Relaxed structures from a DFT study of these cases:
- a 2-atom Mo cluster on α-cristobalite SiO2(101) with 2.4 OSiMe3 and 2.4 OH per nm²
- a single Mo adatom on α-cristobalite SiO2(101) with 2.4 OSiMe3 and 2.4 OH per nm²
- a 3-atom Mo cluster on α-cristobalite SiO2(101) with 2.4 OSiMe3 and 2.4 OH per nm²
- a 4-atom Mo cluster on α-cristobalite SiO2(101) with 2.4 OSiMe3 and 2.4 OH per nm²
- a 5-atom Mo cluster on α-cristobalite SiO2(101) with 2.4 OSiMe3 and 2.4 OH per nm²
- a 6-atom Mo cluster on α-cristobalite SiO2(101) with 2.4 OSiMe3 and 2.4 OH per nm²

They can include metastable forms and reference structures, such as a clean host or a free molecule. Learned potentials proposed many of the starting structures, and made any amorphous part.

A slab (C12H48MoO64Si36, net moment 6 μB), relaxed in r2SCAN+rVV10 with the first 40 atoms held:
161
Lattice="12.8567 0 0 -2.0524 12.6918 0 0 0 30.6" pbc="T T F"
H 7.08 2.814 2
H 3.353 5.987 2
H -0.375 9.16 2
H 8.755 12.333 2
H 1.73 0.184 2.474
H 10.859 3.357 2.474
H 7.132 6.53 2.474
H 3.405 9.703 2.474
O 5.86 1.102 3.332
O 2.133 4.275 3.332
O 11.262 7.448 3.332
O 7.535 10.621 3.332
Si 6.589 2.542 3.355
Si 2.862 5.715 3.355
Si -0.866 8.888 3.355
Si 8.264 12.061 3.355
Si 2.254 0.294 3.843
O 9.266 0.518 3.774
Si 11.383 3.467 3.843
O 5.539 3.691 3.774
Si 7.656 6.64 3.843
O 1.812 6.864 3.774
Si 3.929 9.813 3.843
O 10.942 10.037 3.774
O 0 2.816 3.898
O 9.129 5.989 3.898
O 5.402 9.162 3.898
O 1.675 12.335 3.898
Si 5.232 0.017 4.345
O 2.383 1.84 4.29
Si 1.505 3.19 4.345
O 11.512 5.013 4.29
Si 10.634 6.363 4.345
O 7.785 8.186 4.29
Si 6.907 9.536 4.345
O 4.058 11.358 4.29
O 7.806 2.577 4.414
O 4.078 5.75 4.414
O 0.351 8.923 4.414
O 9.48 12.096 4.414
Si 9.104 1.722 4.835
Si 5.376 4.892 4.847
Si 1.649 8.069 4.84
O 10.411 2.671 4.867
O 6.681 5.845 4.867
O 2.957 9.016 4.866
Si 10.778 11.235 4.855
O -0.774 12.19 4.866
O 5.277 0.631 5.838
O 1.525 3.804 5.849
O 10.674 7.002 5.828
O 6.934 10.154 5.845
O 8.883 1.122 6.311
O 5.18 4.295 6.334
O 1.431 7.487 6.326
O 10.589 10.64 6.346
O 9.615 5.07 7.224
Si 4.847 0.188 7.329
O 0.504 1.883 7.3
Si 10.253 6.554 7.319
O 5.885 8.228 7.268
Si 6.514 9.715 7.342
O 2.135 11.405 7.26
Si 1.131 3.37 7.357
O 11.106 0.581 7.643
Si 9.609 1.164 7.748
O 7.38 3.767 7.722
O 3.64 6.937 7.663
Si 5.869 4.324 7.796
Si 2.142 7.521 7.772
O -0.102 10.099 7.785
Si -1.612 10.669 7.827
O 3.74 1.217 7.894
O 9.145 7.57 7.904
O 5.405 10.727 7.945
O 0.024 4.372 7.982
O 6.127 0.244 8.309
Si 12.559 0.883 8.291
O 9.694 2.674 8.327
O 2.425 3.436 8.32
Si 8.877 4.066 8.259
O 11.545 6.6 8.281
Si 5.108 7.226 8.274
O 7.784 9.769 8.332
Si 1.395 10.418 8.313
O 5.92 5.834 8.386
O 2.211 9.022 8.381
O -1.546 12.181 8.406
O 8.742 0.242 8.738
O 5.01 3.385 8.784
O 1.29 6.582 8.758
O 10.355 9.749 8.81
Si 5.329 12.07 8.849
Si 3.647 2.518 8.851
Si -0.079 5.73 8.86
Si 9.005 8.861 8.876
O 12.452 1.486 9.793
O 8.905 4.665 9.765
O 5.042 7.825 9.781
O 1.422 11.044 9.812
H 12.074 2.363 9.909
H 8.426 5.48 9.944
H 4.655 8.696 9.91
H 1.06 11.927 9.943
O 3.4 2.012 10.356
O -0.307 5.392 10.416
O 8.724 8.353 10.366
H 0.009 8.495 10.424
O 5.15 11.704 10.403
H 7.709 2.16 10.668
H 11.167 8.172 10.783
H 6.015 1.753 10.95
H 3.895 4.984 11.175
C -0.68 8.122 11.187
H 9.92 0.297 11.286
H 6.388 9.876 11.346
C 7.017 1.699 11.379
H 0.936 3.631 11.404
H 6.896 6.056 11.441
H 2.259 6.829 11.512
H 5.26 4.004 11.711
Si -0.174 6.418 11.732
Si 5.469 12.637 11.755
Si 3.192 2.691 11.865
C 4.215 4.248 11.917
Si 8.108 8.157 11.891
H -0.628 8.823 12.03
H 0.856 1.992 12.051
C 1.375 2.95 12.134
H 8.517 5.668 12.061
C 7.68 6.361 12.142
H 5.676 8.478 12.147
C 6.545 9.137 12.132
C 7.292 12.631 12.143
H 7.035 2.313 12.284
C 1.587 6.529 12.32
H 7.674 11.649 12.421
H 1.957 5.598 12.745
H 10.558 5.64 12.736
H 3.402 11.82 12.785
H 3.356 0.48 12.944
H 4.17 4.729 12.897
H 9.703 9.76 12.889
H 9.542 0.621 12.976
C 3.785 1.472 13.134
H 1.187 3.351 13.133
C 11.6 5.685 13.052
H 7.258 6.244 13.145
H 1.648 7.299 13.099
C 9.379 8.742 13.119
H 6.587 9.665 13.086
C 4.446 11.878 13.11
H 4.868 1.371 13.154
H 10.264 8.11 13.15
H 11.923 4.664 13.271
H 4.777 10.862 13.328
Mo 1.106 10.343 13.565
H 11.651 6.26 13.979
H 4.476 12.453 14.037
H 3.455 1.776 14.131
H 8.94 8.752 14.121

A slab (C12H48MoO64Si36, net moment 6 μB), relaxed in r2SCAN+rVV10 with the first 40 atoms held:
161
Lattice="12.8567 0 0 -2.0524 12.6918 0 0 0 30.6" pbc="T T F"
H 7.08 2.814 2
H 3.353 5.987 2
H -0.375 9.16 2
H 8.755 12.333 2
H 1.73 0.184 2.474
H 10.859 3.357 2.474
H 7.132 6.53 2.474
H 3.405 9.703 2.474
O 5.86 1.102 3.332
O 2.133 4.275 3.332
O 11.262 7.448 3.332
O 7.535 10.621 3.332
Si 6.589 2.542 3.355
Si 2.862 5.715 3.355
Si -0.866 8.888 3.355
Si 8.264 12.061 3.355
Si 2.254 0.294 3.843
O 9.266 0.518 3.774
Si 11.383 3.467 3.843
O 5.539 3.691 3.774
Si 7.656 6.64 3.843
O 1.812 6.864 3.774
Si 3.929 9.813 3.843
O 10.942 10.037 3.774
O 0 2.816 3.898
O 9.129 5.989 3.898
O 5.402 9.162 3.898
O 1.675 12.335 3.898
Si 5.232 0.017 4.345
O 2.383 1.84 4.29
Si 1.505 3.19 4.345
O 11.512 5.013 4.29
Si 10.634 6.363 4.345
O 7.785 8.186 4.29
Si 6.907 9.536 4.345
O 4.058 11.358 4.29
O 7.806 2.577 4.414
O 4.078 5.75 4.414
O 0.351 8.923 4.414
O 9.48 12.096 4.414
Si 9.103 1.722 4.834
Si 5.377 4.892 4.848
Si 1.649 8.068 4.839
O 10.411 2.671 4.867
O 6.681 5.846 4.866
O 2.956 9.017 4.866
Si 10.778 11.235 4.852
O -0.776 12.193 4.867
O 5.271 0.633 5.838
O 1.521 3.809 5.847
O 10.673 7.005 5.827
O 6.938 10.158 5.843
O 8.881 1.119 6.308
O 5.189 4.295 6.336
O 1.434 7.473 6.32
O 10.597 10.631 6.341
O 9.621 5.083 7.236
Si 4.84 0.21 7.336
O 0.498 1.915 7.322
Si 10.255 6.568 7.324
O 5.874 8.245 7.262
Si 6.511 9.727 7.341
O 2.116 11.433 7.276
Si 1.134 3.402 7.363
O 11.106 0.579 7.636
Si 9.607 1.166 7.744
O 7.389 3.769 7.732
O 3.647 6.918 7.66
Si 5.88 4.335 7.798
Si 2.156 7.524 7.761
O -0.097 10.091 7.801
Si -1.606 10.661 7.821
O 3.746 1.256 7.893
O 9.145 7.585 7.904
O 5.405 10.746 7.938
O 0.031 4.407 7.987
O 6.129 0.265 8.305
Si 12.559 0.882 8.27
O 9.711 2.677 8.313
O 2.43 3.468 8.319
Si 8.888 4.068 8.264
O 11.547 6.628 8.284
Si 5.112 7.231 8.268
O 2.253 9.036 8.331
O 7.777 9.776 8.337
Si 1.405 10.414 8.319
O 5.944 5.85 8.373
O -1.535 12.185 8.38
O 8.744 0.253 8.743
O 5.015 3.414 8.796
O 1.293 6.618 8.768
O 10.35 9.765 8.813
Si 5.324 12.085 8.848
Si 3.649 2.548 8.859
Si -0.075 5.764 8.869
Si 9.001 8.871 8.883
O 12.453 1.431 9.805
O 8.928 4.646 9.776
O 5.044 7.825 9.776
O 1.458 10.985 9.834
H 4.641 8.689 9.911
H 12.092 2.31 9.967
H 8.414 5.43 9.989
H 0.883 11.712 10.098
O 3.387 2.059 10.364
O -0.302 5.429 10.424
O 8.729 8.37 10.376
O 5.141 11.714 10.399
H -0.037 8.532 10.482
H 7.662 2.166 10.664
H 11.129 8.188 10.855
H 5.971 1.75 10.952
H 3.913 5.016 11.193
H 9.865 0.373 11.269
H 6.832 6.067 11.274
C -0.714 8.147 11.25
H 6.39 9.887 11.306
C 6.975 1.704 11.378
H 0.94 3.676 11.407
H 2.233 6.875 11.526
H 5.276 4.034 11.727
Mo -1.892 12.114 11.657
Si -0.187 6.439 11.757
Si 5.437 12.645 11.757
Si 3.199 2.728 11.879
C 4.232 4.279 11.934
Si 8.062 8.13 11.875
H 8.387 5.632 12.034
C 7.56 6.343 12.043
H 0.86 2.062 12.136
H -0.659 8.842 12.093
C 6.541 9.173 12.115
C 7.267 12.668 12.13
C 1.388 3.025 12.158
H 5.649 8.547 12.176
H 6.99 2.32 12.281
C 1.574 6.571 12.343
H 7.679 11.686 12.368
H 10.557 5.572 12.706
H 1.963 5.647 12.768
H 3.387 11.796 12.813
H 4.188 4.758 12.915
H 3.289 0.526 12.982
H 9.521 0.637 12.979
C 11.591 5.644 13.047
H 7.047 6.223 13.002
H 9.677 9.616 13.021
H 6.624 9.735 13.047
H 4.845 1.353 13.143
C 3.767 1.497 13.146
H 1.216 3.465 13.143
H 1.631 7.345 13.114
C 4.431 11.88 13.118
H 11.942 4.629 13.246
H 10.179 7.934 13.179
C 9.313 8.592 13.169
H 4.787 10.876 13.349
H 11.602 6.194 13.99
H 4.469 12.471 14.036
H 3.476 1.836 14.143
H 8.843 8.545 14.156

A slab (C12H48MoO64Si36, net moment 6 μB), relaxed in r2SCAN+rVV10 with the first 40 atoms held:
161
Lattice="12.8567 0 0 -2.0524 12.6918 0 0 0 30.6" pbc="T T F"
H 7.08 2.814 2
H 3.353 5.987 2
H -0.375 9.16 2
H 8.755 12.333 2
H 1.73 0.184 2.474
H 10.859 3.357 2.474
H 7.132 6.53 2.474
H 3.405 9.703 2.474
O 5.86 1.102 3.332
O 2.133 4.275 3.332
O 11.262 7.448 3.332
O 7.535 10.621 3.332
Si 6.589 2.542 3.355
Si 2.862 5.715 3.355
Si -0.866 8.888 3.355
Si 8.264 12.061 3.355
Si 2.254 0.294 3.843
O 9.266 0.518 3.774
Si 11.383 3.467 3.843
O 5.539 3.691 3.774
Si 7.656 6.64 3.843
O 1.812 6.864 3.774
Si 3.929 9.813 3.843
O 10.942 10.037 3.774
O 0 2.816 3.898
O 9.129 5.989 3.898
O 5.402 9.162 3.898
O 1.675 12.335 3.898
Si 5.232 0.017 4.345
O 2.383 1.84 4.29
Si 1.505 3.19 4.345
O 11.512 5.013 4.29
Si 10.634 6.363 4.345
O 7.785 8.186 4.29
Si 6.907 9.536 4.345
O 4.058 11.358 4.29
O 7.806 2.577 4.414
O 4.078 5.75 4.414
O 0.351 8.923 4.414
O 9.48 12.096 4.414
Si 9.106 1.719 4.843
Si 5.374 4.892 4.846
Si 1.648 8.071 4.835
O 10.408 2.676 4.867
O 6.683 5.841 4.868
O 2.958 9.015 4.866
Si 10.777 11.233 4.851
O -0.775 12.19 4.866
O 5.287 0.639 5.837
O 10.688 7.003 5.827
O 6.97 10.155 5.838
O 1.487 3.793 5.859
O 8.921 1.12 6.328
O 5.15 4.305 6.332
O 1.415 7.491 6.315
O 10.577 10.611 6.328
O 9.593 5.099 7.229
O 5.878 8.238 7.235
O 2.063 11.438 7.202
Si 4.81 0.204 7.317
Si 10.245 6.581 7.316
Si 6.509 9.724 7.322
O 0.428 1.931 7.361
Si 1.091 3.402 7.385
O 3.627 6.944 7.633
O 7.342 3.79 7.7
O 11.075 0.592 7.815
Si 9.575 1.172 7.804
Si 5.83 4.347 7.796
Si 2.139 7.552 7.752
O -0.118 10.049 7.775
Si -1.613 10.661 7.802
O 3.718 1.256 7.866
O 9.128 7.607 7.868
O 5.387 10.754 7.853
O 0.018 4.434 8.029
Si 8.83 4.093 8.235
Si 5.089 7.251 8.248
O 6.058 0.212 8.34
O 2.401 3.462 8.328
O 11.505 6.63 8.317
O 2.239 9.063 8.332
Si 1.376 10.432 8.273
O -1.494 12.185 8.315
Si 12.575 0.874 8.365
O 9.631 2.7 8.354
O 5.898 5.858 8.38
O 7.746 9.776 8.357
O 8.659 0.27 8.77
Si 3.62 2.537 8.849
O 4.984 3.41 8.793
O 1.273 6.651 8.755
O 10.329 9.787 8.808
Si 5.279 12.038 8.833
Si -0.09 5.797 8.897
Si 8.993 8.88 8.866
O 8.824 4.725 9.748
O 5.002 7.876 9.74
O 1.414 11.076 9.763
O -0.219 1.348 9.905
H 8.479 5.618 9.866
H 4.635 8.758 9.858
H 1.012 11.94 9.898
O 3.382 2.013 10.348
H 12.009 1.987 10.285
O 8.737 8.319 10.343
H 0.126 8.671 10.275
O 5.111 11.527 10.347
O -0.288 5.57 10.484
H 7.598 1.9 10.828
H 11.357 8.376 10.878
H 5.878 1.522 10.999
H 2.522 6.837 11.075
C -0.444 8.349 11.148
H 4.154 4.879 11.298
H 1.055 3.783 11.377
C 6.854 1.429 11.48
H 7.711 12.556 11.543
Mo 10.276 3.482 11.585
H 6.302 9.627 11.563
Si 0.116 6.664 11.699
H 5.411 3.775 11.85
Si 5.266 12.346 11.797
Si 3.214 2.647 11.882
Si 8.318 8.238 11.945
H -0.273 9.094 11.929
C 4.382 4.096 12.025
H 7.609 5.862 12.009
C 1.952 6.704 11.996
H 5.867 7.978 11.996
H 0.817 2.217 12.143
C 1.44 3.114 12.147
H 9.376 5.989 12.096
C 6.565 8.788 12.208
H 6.839 2.002 12.411
C 8.436 6.441 12.431
C 7.038 12.305 12.368
H 2.306 5.801 12.491
H 9.633 10.27 12.473
H 3.104 11.454 12.568
H 2.181 7.551 12.65
H 7.34 11.342 12.777
H 3.087 0.393 12.871
C 9.492 9.29 12.935
H 4.333 4.546 13.02
H 10.474 8.829 13.039
C 4.119 11.47 12.968
H 9.247 0.372 13.141
H 4.695 1.074 13.132
C 3.634 1.311 13.103
H 1.313 3.601 13.117
H 4.441 10.436 13.099
H 6.428 9.101 13.246
C -0.716 6.127 13.275
H 11.068 6.316 13.29
H -0.563 5.061 13.46
H 8.386 6.327 13.517
H 9.092 9.452 13.939
H 4.09 11.941 13.953
H 3.332 1.623 14.107
H -0.276 6.676 14.113

A slab (C12H48MoO64Si36, net moment 6 μB), relaxed in PBEsol with the first 40 atoms held:
161
Lattice="12.8567 0 0 -2.0524 12.6918 0 0 0 30.6" pbc="T T F"
H 7.08 2.814 2
H 3.353 5.987 2
H -0.375 9.16 2
H 8.755 12.333 2
H 1.73 0.184 2.474
H 10.859 3.357 2.474
H 7.132 6.53 2.474
H 3.405 9.703 2.474
O 5.86 1.102 3.332
O 2.133 4.275 3.332
O 11.262 7.448 3.332
O 7.535 10.621 3.332
Si 6.589 2.542 3.355
Si 2.862 5.715 3.355
Si -0.866 8.888 3.355
Si 8.264 12.061 3.355
Si 2.254 0.294 3.843
O 9.266 0.518 3.774
Si 11.383 3.467 3.843
O 5.539 3.691 3.774
Si 7.656 6.64 3.843
O 1.812 6.864 3.774
Si 3.929 9.813 3.843
O 10.942 10.037 3.774
O 0 2.816 3.898
O 9.129 5.989 3.898
O 5.402 9.162 3.898
O 1.675 12.335 3.898
Si 5.232 0.017 4.345
O 2.383 1.84 4.29
Si 1.505 3.19 4.345
O 11.512 5.013 4.29
Si 10.634 6.363 4.345
O 7.785 8.186 4.29
Si 6.907 9.536 4.345
O 4.058 11.358 4.29
O 7.806 2.577 4.414
O 4.078 5.75 4.414
O 0.351 8.923 4.414
O 9.48 12.096 4.414
Si 9.106 1.721 4.848
Si 1.65 8.068 4.848
O 10.418 2.671 4.884
Si 5.379 4.891 4.86
O 6.688 5.846 4.882
O 2.962 9.017 4.882
Si 10.781 11.234 4.862
O -0.77 12.195 4.884
O 10.685 6.993 5.842
O 5.277 0.618 5.856
O 1.51 3.801 5.862
O 6.954 10.156 5.854
O 8.879 1.125 6.333
O 1.415 7.476 6.333
O 5.184 4.3 6.358
O 10.588 10.635 6.359
O 9.651 5.055 7.267
Si 10.279 6.549 7.347
O 5.891 8.224 7.258
O 2.121 11.422 7.311
Si 4.855 0.2 7.369
O 0.512 1.898 7.361
Si 1.145 3.393 7.393
Si 6.529 9.71 7.356
O 3.651 6.909 7.627
O 11.109 0.577 7.662
O 7.394 3.778 7.743
Si 9.602 1.164 7.78
Si 5.88 4.345 7.827
Si 2.16 7.523 7.77
O -0.097 10.075 7.809
Si -1.608 10.652 7.843
O 3.764 1.253 7.935
O 9.151 7.555 7.93
O 5.413 10.722 7.96
O 0.037 4.384 8.052
Si 12.559 0.874 8.315
O 2.455 3.474 8.339
Si 8.887 4.069 8.31
O 11.568 6.622 8.323
Si 5.101 7.237 8.278
O 6.143 0.243 8.353
O 9.702 2.667 8.384
O 5.939 5.857 8.423
O 2.268 9.031 8.363
O 7.789 9.752 8.372
Si 1.4 10.406 8.357
O -1.531 12.173 8.43
O 8.758 0.233 8.789
O 5.036 3.417 8.845
O 1.323 6.605 8.797
O 10.363 9.746 8.849
Si 3.665 2.548 8.907
Si -0.054 5.758 8.925
Si 9.015 8.84 8.918
Si 5.34 12.052 8.895
O 8.909 4.647 9.829
O 4.982 7.86 9.778
O 12.449 1.413 9.866
H 4.591 8.746 9.859
O 1.432 10.963 9.882
H 12.082 2.302 10.017
H 8.488 5.504 10.007
H 0.73 11.572 10.189
O 3.39 2.079 10.42
O 8.76 8.323 10.415
O 5.172 11.641 10.447
O -0.264 5.458 10.499
H 0.147 8.595 10.505
H 7.738 2.103 10.905
H 11.298 8.273 10.909
H 6.027 1.665 11.138
C -0.529 8.221 11.292
H 9.945 0.141 11.378
H 2.414 6.816 11.402
H 0.99 3.719 11.542
C 7.033 1.59 11.579
H 4.117 4.895 11.564
H 6.429 9.822 11.599
Mo -1.814 12.282 11.672
H 7.183 5.9 11.755
Si -0.018 6.508 11.803
Si 5.482 12.508 11.856
Si 3.204 2.609 11.995
Si 8.235 8.141 11.989
H 5.768 8.221 11.988
H 5.384 3.768 12.108
H 8.921 5.706 12.14
H -0.449 8.928 12.135
H 0.82 2.07 12.226
C 6.57 8.933 12.232
C 7.313 12.467 12.244
C 1.408 3.013 12.277
C 4.336 4.069 12.259
C 8.026 6.317 12.334
C 1.785 6.565 12.27
H 7.034 2.14 12.534
H 7.678 11.463 12.506
H 2.144 5.619 12.697
H 9.798 9.911 12.814
H 3.02 0.314 12.884
H 3.423 11.58 12.873
H 10.757 5.842 13.013
H 1.932 7.355 13.026
H 9.577 0.444 13.095
H 4.694 0.918 13.081
C 3.634 1.202 13.131
C 9.488 8.896 13.141
C 11.838 5.82 13.216
H 10.403 8.289 13.216
C 4.474 11.682 13.185
H 1.261 3.43 13.287
H 4.239 4.46 13.285
H 6.461 9.237 13.286
H -0.734 4.775 13.415
H 7.765 6.189 13.399
H 4.86 10.674 13.395
H -0.835 6.402 14.134
H 4.498 12.26 14.123
H 3.402 1.478 14.173
H 9.055 8.987 14.152

A slab (C12H48MoO64Si36, net moment 6 μB), relaxed in rev-vdW-DF2 with the first 40 atoms held:
161
Lattice="12.8567 0 0 -2.0524 12.6918 0 0 0 30.6" pbc="T T F"
H 7.08 2.814 2
H 3.353 5.987 2
H -0.375 9.16 2
H 8.755 12.333 2
H 1.73 0.184 2.474
H 10.859 3.357 2.474
H 7.132 6.53 2.474
H 3.405 9.703 2.474
O 5.86 1.102 3.332
O 2.133 4.275 3.332
O 11.262 7.448 3.332
O 7.535 10.621 3.332
Si 6.589 2.542 3.355
Si 2.862 5.715 3.355
Si -0.866 8.888 3.355
Si 8.264 12.061 3.355
Si 2.254 0.294 3.843
O 9.266 0.518 3.774
Si 11.383 3.467 3.843
O 5.539 3.691 3.774
Si 7.656 6.64 3.843
O 1.812 6.864 3.774
Si 3.929 9.813 3.843
O 10.942 10.037 3.774
O 0 2.816 3.898
O 9.129 5.989 3.898
O 5.402 9.162 3.898
O 1.675 12.335 3.898
Si 5.232 0.017 4.345
O 2.383 1.84 4.29
Si 1.505 3.19 4.345
O 11.512 5.013 4.29
Si 10.634 6.363 4.345
O 7.785 8.186 4.29
Si 6.907 9.536 4.345
O 4.058 11.358 4.29
O 7.806 2.577 4.414
O 4.078 5.75 4.414
O 0.351 8.923 4.414
O 9.48 12.096 4.414
Si 9.104 1.718 4.852
O 10.419 2.671 4.894
Si 5.378 4.887 4.867
O 6.689 5.846 4.892
Si 1.649 8.065 4.856
O 2.964 9.017 4.892
Si 10.78 11.23 4.871
O -0.768 12.194 4.893
O 10.678 7.011 5.838
O 5.276 0.636 5.85
O 1.516 3.815 5.86
O 6.941 10.162 5.856
O 8.865 1.104 6.33
O 1.41 7.461 6.34
O 5.181 4.278 6.361
O 10.589 10.613 6.366
O 0.48 1.915 7.343
O 9.607 5.082 7.254
Si 10.239 6.58 7.341
O 5.855 8.243 7.278
O 2.092 11.434 7.292
Si 4.821 0.22 7.354
Si 1.114 3.414 7.386
Si 6.49 9.737 7.36
O 11.1 0.529 7.657
O 3.64 6.869 7.658
Si 9.603 1.148 7.772
O 7.389 3.728 7.767
Si 5.88 4.321 7.832
Si 2.153 7.508 7.782
O -0.101 10.044 7.845
O 3.71 1.276 7.89
O 9.107 7.6 7.903
Si -1.609 10.645 7.857
O 5.365 10.76 7.942
O -0.007 4.419 8.008
Si 12.554 0.867 8.303
O 9.745 2.668 8.341
Si 8.894 4.055 8.299
O 11.519 6.657 8.334
Si 5.099 7.216 8.291
O 6.095 0.286 8.361
O 2.404 3.496 8.368
O 5.968 5.847 8.406
O 2.289 9.029 8.354
O 7.743 9.797 8.392
Si 1.409 10.401 8.355
O -1.506 12.179 8.415
O 8.727 0.259 8.796
O 1.284 6.625 8.817
Si 3.624 2.551 8.897
O 5.002 3.418 8.852
Si -0.1 5.774 8.916
Si 8.971 8.869 8.922
O 10.33 9.769 8.869
Si 5.297 12.086 8.891
O 8.942 4.625 9.826
O 4.99 7.81 9.809
O 12.431 1.414 9.85
H 4.538 8.664 9.926
O 1.476 10.964 9.884
H 12.023 2.286 10.003
H 8.445 5.434 10.033
H 0.894 11.699 10.154
O 3.365 2.032 10.404
O 8.702 8.33 10.413
O 5.122 11.689 10.449
O -0.32 5.443 10.484
H 0.013 8.587 10.552
H 7.761 2.174 10.82
H 11.162 8.236 10.902
H 6.04 1.766 11.015
H 9.908 0.227 11.312
H 3.956 4.981 11.32
C -0.679 8.193 11.313
H 6.316 9.818 11.415
C 7.031 1.69 11.487
H 0.923 3.677 11.462
H 6.92 5.957 11.483
H 2.29 6.837 11.503
Mo -1.853 12.126 11.743
Si -0.152 6.475 11.817
Si 5.453 12.604 11.828
Si 3.177 2.681 11.944
H 5.298 3.953 11.867
Si 8.072 8.111 11.95
C 4.247 4.215 12.054
H 8.554 5.629 12.145
H 0.812 2.054 12.198
C 1.363 3.014 12.219
C 7.686 6.299 12.197
H 5.619 8.376 12.172
H -0.631 8.884 12.17
C 6.48 9.057 12.186
C 7.295 12.565 12.193
H 7.012 2.273 12.423
C 1.635 6.601 12.356
H 7.67 11.568 12.46
H 2.011 5.691 12.839
H 10.603 5.626 12.855
H 3.391 11.729 12.882
H 3.226 0.425 12.974
H 9.578 0.554 13.029
H 9.647 9.739 12.986
H 4.184 4.671 13.055
H 1.724 7.429 13.079
H 4.79 1.251 13.213
C 3.704 1.396 13.188
H 1.2 3.459 13.213
C 11.655 5.706 13.16
H 7.243 6.177 13.198
C 9.315 8.709 13.206
H 6.502 9.559 13.163
C 4.439 11.834 13.196
H 10.211 8.081 13.26
H 12.014 4.69 13.382
H 4.812 10.834 13.45
H 11.7 6.291 14.091
H 4.463 12.448 14.11
H 3.38 1.703 14.196
H 8.845 8.717 14.202

A slab (C12H48Mo2O64Si36), relaxed in r2SCAN+rVV10 with the first 40 atoms held:
162
Lattice="12.8567 0 0 -2.0524 12.6918 0 0 0 30.6" pbc="T T F"
H 7.08 2.814 2
H 3.353 5.987 2
H -0.375 9.16 2
H 8.755 12.333 2
H 1.73 0.184 2.474
H 10.859 3.357 2.474
H 7.132 6.53 2.474
H 3.405 9.703 2.474
O 5.86 1.102 3.332
O 2.133 4.275 3.332
O 11.262 7.448 3.332
O 7.535 10.621 3.332
Si 6.589 2.542 3.355
Si 2.862 5.715 3.355
Si -0.866 8.888 3.355
Si 8.264 12.061 3.355
Si 2.254 0.294 3.843
O 9.266 0.518 3.774
Si 11.383 3.467 3.843
O 5.539 3.691 3.774
Si 7.656 6.64 3.843
O 1.812 6.864 3.774
Si 3.929 9.813 3.843
O 10.942 10.037 3.774
O 0 2.816 3.898
O 9.129 5.989 3.898
O 5.402 9.162 3.898
O 1.675 12.335 3.898
Si 5.232 0.017 4.345
O 2.383 1.84 4.29
Si 1.505 3.19 4.345
O 11.512 5.013 4.29
Si 10.634 6.363 4.345
O 7.785 8.186 4.29
Si 6.907 9.536 4.345
O 4.058 11.358 4.29
O 7.806 2.577 4.414
O 4.078 5.75 4.414
O 0.351 8.923 4.414
O 9.48 12.096 4.414
Si 9.103 1.724 4.83
Si 5.377 4.893 4.847
Si 1.648 8.067 4.841
O 10.412 2.669 4.866
O 6.682 5.846 4.864
O 2.955 9.016 4.864
Si 10.779 11.235 4.851
O -0.777 12.195 4.868
O 5.257 0.618 5.843
O 1.541 3.802 5.846
O 10.682 7.005 5.827
O 6.934 10.159 5.844
O 8.873 1.127 6.304
O 5.191 4.301 6.335
O 1.428 7.471 6.32
O 10.594 10.634 6.342
O 9.622 5.072 7.208
O 5.841 8.254 7.247
O 0.532 1.904 7.334
Si 10.255 6.557 7.317
Si 6.495 9.727 7.339
O 2.121 11.432 7.327
Si 4.836 0.213 7.351
Si 1.157 3.4 7.361
O 11.109 0.612 7.613
Si 9.601 1.179 7.735
O 7.388 3.787 7.737
O 3.625 6.913 7.676
Si 5.879 4.351 7.797
Si 2.136 7.524 7.77
O -0.113 10.095 7.831
Si -1.624 10.645 7.826
O 3.755 1.275 7.896
O 9.14 7.569 7.895
O 5.401 10.749 7.949
O 0.032 4.396 7.951
O 6.142 0.284 8.297
Si 12.557 0.888 8.256
O 9.699 2.682 8.32
O 2.434 3.475 8.336
Si 8.889 4.079 8.257
O 11.532 6.602 8.297
Si 5.093 7.24 8.264
O 2.232 9.033 8.338
O 7.76 9.753 8.338
O 5.941 5.869 8.366
Si 1.388 10.419 8.363
O -1.591 12.165 8.415
O 8.761 0.244 8.728
O 5.02 3.433 8.795
O 1.269 6.614 8.772
O 10.325 9.753 8.817
Si 5.327 12.098 8.845
Si 3.662 2.558 8.873
Si -0.082 5.735 8.86
Si 8.98 8.845 8.882
O 12.444 1.398 9.812
O 8.953 4.684 9.757
O 5.042 7.846 9.769
H 4.602 8.69 9.906
O 1.433 11.026 9.853
H 12.223 2.31 10.033
H 8.417 5.454 9.969
H 0.631 11.288 10.344
O 3.422 2.094 10.385
O -0.297 5.332 10.399
O 8.709 8.34 10.372
O 5.153 11.759 10.405
H 7.699 2.202 10.537
H -0.139 8.405 10.549
H 11.022 8.032 10.866
H 6.025 1.825 10.951
H 9.901 0.521 11.145
H 3.79 5.1 11.074
H 6.703 6.09 11.069
H 6.374 9.876 11.227
C 7.053 1.78 11.313
C -0.833 7.99 11.288
Mo 10.658 12.027 11.252
H 0.928 3.61 11.436
H 5.22 4.21 11.596
Si 7.564 0.035 11.721
H 2.115 6.843 11.692
C 4.173 4.414 11.834
Si -0.286 6.286 11.776
Si 7.982 8.075 11.845
Si 3.236 2.805 11.878
C 7.362 6.32 11.912
C 9.416 0.042 12.002
H 8.15 5.568 11.979
H -0.817 8.67 12.145
C 6.549 9.235 12.09
H 7.783 11.731 12.123
H 0.962 1.982 12.157
H 7.138 2.434 12.186
C 1.414 2.981 12.184
H 5.629 8.678 12.279
C 1.432 6.476 12.462
H 10.435 5.324 12.561
Mo -0.897 11.656 12.74
H 4.143 4.935 12.793
H 6.748 6.214 12.811
H 9.676 0.619 12.893
H 1.849 5.563 12.881
H 3.506 11.947 12.896
C 11.447 5.404 12.966
H 6.736 9.877 12.952
H 3.55 0.669 13.068
H 11.815 4.389 13.134
H 9.641 9.376 13.124
H 5.022 1.645 13.174
C 3.935 1.689 13.187
H 1.212 3.401 13.172
H 10.035 7.656 13.197
C 9.215 8.37 13.2
C 4.564 12.023 13.153
H 1.405 7.229 13.256
H 4.915 11.023 13.41
H 11.391 5.904 13.935
H 4.65 12.652 14.042
H 3.622 2.039 14.174
H 8.703 8.293 14.165
